Relaxed structures: I4/mmm La2O2Te(101) on Cmcm CaSO4(001)

3 cells of La2O2Te(101) on 4 of CaSO4(001), with [13-1] along [1-10]; the film is strained by +1.4% and +0.2% in the plane and −0.2% along its normal. The learned potential PET-MAD placed the film on the substrate, for up to three pairs of terminations. DFT then relaxed up to 6 Å on each side of the interface, with the rest of the substrate held and the rest of the film rigid, and the same atoms of each slab alone.

The interface (24 Ca, 30 La, 126 O, 24 S and 15 Te atoms), relaxed in r2SCAN+rVV10:
219
Lattice="9.2968 0 0 1.08 9.2339 0 0 0 53.76" pbc="T T F"
O 3.858 0.873 7.001
O 8.506 0.873 7.001
O 4.398 5.49 7.001
O 9.046 5.49 7.001
O 1.76 1.453 8.119
O 6.409 1.453 8.119
S 3.244 1.568 8.132
S 7.892 1.568 8.132
O 3.531 3.028 8.113
O 8.179 3.028 8.113
O 2.3 6.07 8.119
O 6.949 6.07 8.119
S 3.784 6.185 8.132
S 8.432 6.185 8.132
O 4.071 7.645 8.113
O 8.719 7.645 8.113
Ca 1.138 3.932 8.222
Ca 5.787 3.932 8.222
Ca 1.678 8.549 8.222
Ca 6.327 8.549 8.222
O 3.792 0.959 9.377
O 8.44 0.959 9.377
O 4.332 5.576 9.377
O 8.98 5.576 9.377
O 1.389 3.661 10.49
O 6.038 3.661 10.49
O 1.93 8.278 10.49
O 6.578 8.278 10.49
Ca 4.038 0.687 11.666
Ca 8.686 0.687 11.666
O 1.666 1.557 11.681
O 6.315 1.557 11.681
S 1.976 3.002 11.678
S 6.624 3.002 11.678
O 3.447 3.141 11.683
O 8.095 3.141 11.683
Ca 4.578 5.303 11.666
Ca 9.226 5.303 11.666
O 2.206 6.174 11.681
O 6.855 6.174 11.681
S 2.516 7.619 11.678
S 7.164 7.619 11.678
O 3.987 7.758 11.683
O 8.635 7.758 11.683
O 1.382 3.671 12.855
O 6.03 3.671 12.855
O 1.922 8.288 12.855
O 6.57 8.288 12.855
O 3.807 0.946 13.981
O 8.455 0.946 13.981
O 4.347 5.563 13.981
O 8.995 5.563 13.981
O 1.751 1.469 15.161
O 6.399 1.469 15.161
S 3.219 1.606 15.161
S 7.868 1.606 15.161
O 3.526 3.049 15.161
O 8.175 3.049 15.161
Ca 1.154 3.927 15.161
Ca 5.802 3.927 15.161
O 2.291 6.086 15.161
O 6.939 6.086 15.161
S 3.759 6.223 15.161
S 8.408 6.223 15.161
O 4.066 7.666 15.161
O 8.715 7.666 15.161
Ca 1.694 8.544 15.161
Ca 6.342 8.544 15.161
O 3.807 0.946 16.34
O 8.455 0.946 16.34
O 4.347 5.563 16.34
O 8.995 5.563 16.34
O 1.382 3.671 17.467
O 6.03 3.671 17.467
O 1.922 8.288 17.467
O 6.57 8.288 17.467
Ca 4.035 0.69 18.646
Ca 8.683 0.69 18.646
O 1.662 1.568 18.646
O 6.311 1.568 18.646
S 1.969 3.011 18.646
S 6.618 3.011 18.646
O 3.438 3.148 18.646
O 8.086 3.148 18.646
Ca 4.575 5.307 18.646
Ca 9.223 5.307 18.646
O 2.202 6.185 18.646
O 6.85 6.185 18.646
S 2.509 7.628 18.646
S 7.158 7.628 18.646
O 3.978 7.765 18.646
O 8.626 7.765 18.646
O 1.382 3.671 19.826
O 6.03 3.671 19.826
O 1.922 8.288 19.826
O 6.57 8.288 19.826
O 3.807 0.946 20.953
O 8.455 0.946 20.953
O 4.347 5.563 20.953
O 8.995 5.563 20.953
O 1.745 1.467 22.146
O 6.397 1.473 22.142
S 3.214 1.617 22.124
S 7.868 1.608 22.128
O 3.518 3.059 22.113
Ca 1.176 3.955 22.131
Ca 5.768 3.97 22.131
O 2.28 6.101 22.11
O 6.934 6.098 22.128
S 8.405 6.229 22.132
O 4.062 7.682 22.124
O 8.721 7.673 22.134
Ca 1.708 8.511 22.15
Ca 6.333 8.539 22.11
O 8.189 3.049 22.152
S 3.76 6.225 22.153
O 8.466 0.915 23.297
O 3.821 0.96 23.307
O 4.327 5.585 23.343
O 8.988 5.565 23.323
O 5.989 3.67 24.385
O 1.641 3.841 24.424
O 6.595 8.265 24.406
O 1.925 8.091 24.484
O 8.13 3.118 25.393
Ca 3.967 0.607 25.517
Ca 8.724 0.813 25.509
O 1.683 1.653 25.484
S 6.648 3.01 25.508
O 6.315 1.56 25.576
S 2.032 3.088 25.637
Ca 9.179 5.281 25.602
S 7.152 7.681 25.646
O 6.883 6.224 25.702
O 8.636 7.833 25.712
S 2.403 7.725 25.839
O 3.503 3.124 25.87
O 3.888 7.792 25.897
O 2.048 6.305 26.167
Ca 4.697 5.377 26.372
O 1.301 3.71 26.756
O 6.213 3.665 26.753
O 6.542 8.389 26.782
O 1.787 8.653 26.79
O 4.278 4.692 28.478
La 5.111 2.419 28.736
La 8.755 8.385 28.81
O 7.183 1.401 28.88
La 2.066 5.259 28.855
O 1.515 7.434 29.152
Te 8.158 5.2 29.635
Te 1.894 2.174 30.011
Te 5.62 8.461 30.052
O 5.572 2.901 30.846
O 9.355 8.968 30.934
O 2.865 5.809 30.955
La 7.835 2.025 31.116
La 5.059 5.196 31.221
La 2.318 8.162 31.169
La 4.273 1.65 32.521
La 1.529 4.683 32.571
La 8.066 7.814 32.55
O 6.528 0.92 32.849
O 3.808 3.985 32.874
O 1.012 7.004 32.852
Te 0.952 1.448 33.84
Te 7.51 4.526 33.84
Te 4.771 7.604 33.84
O 4.684 2.013 34.822
O 1.945 5.09 34.822
O 8.503 8.168 34.822
La 6.909 1.235 35.186
La 4.17 4.313 35.186
La 1.431 7.391 35.186
La 3.359 0.845 36.411
La 0.62 3.922 36.411
La 7.178 7 36.411
O 5.583 0.057 36.78
O 2.845 3.135 36.78
O 9.402 6.213 36.78
Te 9.314 0.616 37.754
Te 6.575 3.694 37.754
Te 3.836 6.772 37.754
O 3.749 1.181 38.735
O 1.01 4.258 38.735
O 7.568 7.336 38.735
La 5.974 0.403 39.1
La 3.235 3.481 39.1
La 9.793 6.558 39.1
La 2.424 0.013 40.325
La 8.982 3.09 40.325
La 6.243 6.168 40.325
O 1.909 2.303 40.693
O 8.467 5.381 40.693
O 5.729 8.459 40.693
Te 5.64 2.862 41.667
Te 2.901 5.94 41.667
Te 9.459 9.018 41.667
O 2.824 0.362 42.636
O 9.382 3.44 42.636
O 6.643 6.518 42.636
La 2.348 2.7 42.938
La 8.906 5.777 42.938
La 6.167 8.855 42.938
La 8.078 2.282 44.305
La 5.34 5.36 44.305
La 2.601 8.438 44.305
O 1.029 1.523 44.559
O 7.587 4.601 44.559
O 4.848 7.679 44.559
Te 4.796 2.122 45.589
Te 2.057 5.2 45.589
Te 8.615 8.278 45.589
O 8.763 2.889 46.517
O 6.024 5.967 46.517
O 3.285 9.045 46.517
La 1.587 2.024 46.651
La 8.145 5.102 46.651
La 5.406 8.18 46.651

The strained slab of I4/mmm La2O2Te(101) alone (30 La, 30 O and 15 Te atoms), relaxed in r2SCAN+rVV10:
75
Lattice="9.2968 0 0 1.08 9.2339 0 0 0 32" pbc="T T F"
La 5.216 2.022 7.083
La 2.477 5.099 7.083
La 9.034 8.177 7.083
O 7.335 1.148 7.197
O 4.596 4.227 7.197
O 1.857 7.305 7.197
Te 2.037 1.95 8.18
Te 8.595 5.027 8.18
Te 5.856 8.105 8.18
O 5.793 2.534 9.17
O 3.053 5.612 9.17
O 9.611 8.69 9.17
La 8.036 1.773 9.412
La 5.297 4.851 9.411
La 2.558 7.929 9.41
La 4.469 1.358 10.793
La 1.73 4.436 10.793
La 8.288 7.513 10.793
O 6.735 0.615 11.107
O 3.996 3.693 11.107
O 1.257 6.771 11.107
Te 1.167 1.176 12.082
Te 7.725 4.253 12.082
Te 4.987 7.331 12.082
O 4.9 1.74 13.064
O 2.161 4.818 13.064
O 8.719 7.896 13.064
La 7.124 0.962 13.428
La 4.386 4.04 13.428
La 1.647 7.118 13.428
La 3.575 0.572 14.653
La 0.836 3.65 14.653
La 7.394 6.728 14.653
O 3.06 2.863 15.022
O 9.618 5.941 15.022
O 6.879 9.019 15.022
Te 0.233 0.344 15.996
Te 6.79 3.421 15.996
Te 4.051 6.5 15.996
O 3.965 0.908 16.977
O 1.226 3.986 16.977
O 7.784 7.064 16.977
La 6.189 0.13 17.342
La 3.45 3.208 17.342
La 10.008 6.286 17.342
La 9.198 2.818 18.567
La 6.459 5.896 18.567
La 3.72 8.974 18.567
O 2.125 2.031 18.936
O 8.683 5.109 18.936
O 5.944 8.187 18.936
Te 5.855 2.59 19.909
Te 3.116 5.668 19.909
Te 9.674 8.745 19.909
O 3.04 0.089 20.878
O 9.598 3.167 20.878
O 6.859 6.245 20.878
La 2.563 2.427 21.18
La 9.121 5.505 21.18
La 6.383 8.583 21.18
La 8.294 2.01 22.547
La 5.555 5.088 22.547
La 2.816 8.166 22.547
O 1.245 1.251 22.801
O 7.803 4.329 22.801
O 5.064 7.407 22.801
Te 5.012 1.85 23.831
Te 2.273 4.928 23.831
Te 8.831 8.006 23.831
O 8.979 2.617 24.759
O 6.24 5.695 24.759
O 3.501 8.773 24.759
La 1.803 1.751 24.893
La 8.361 4.829 24.893
La 5.622 7.907 24.893
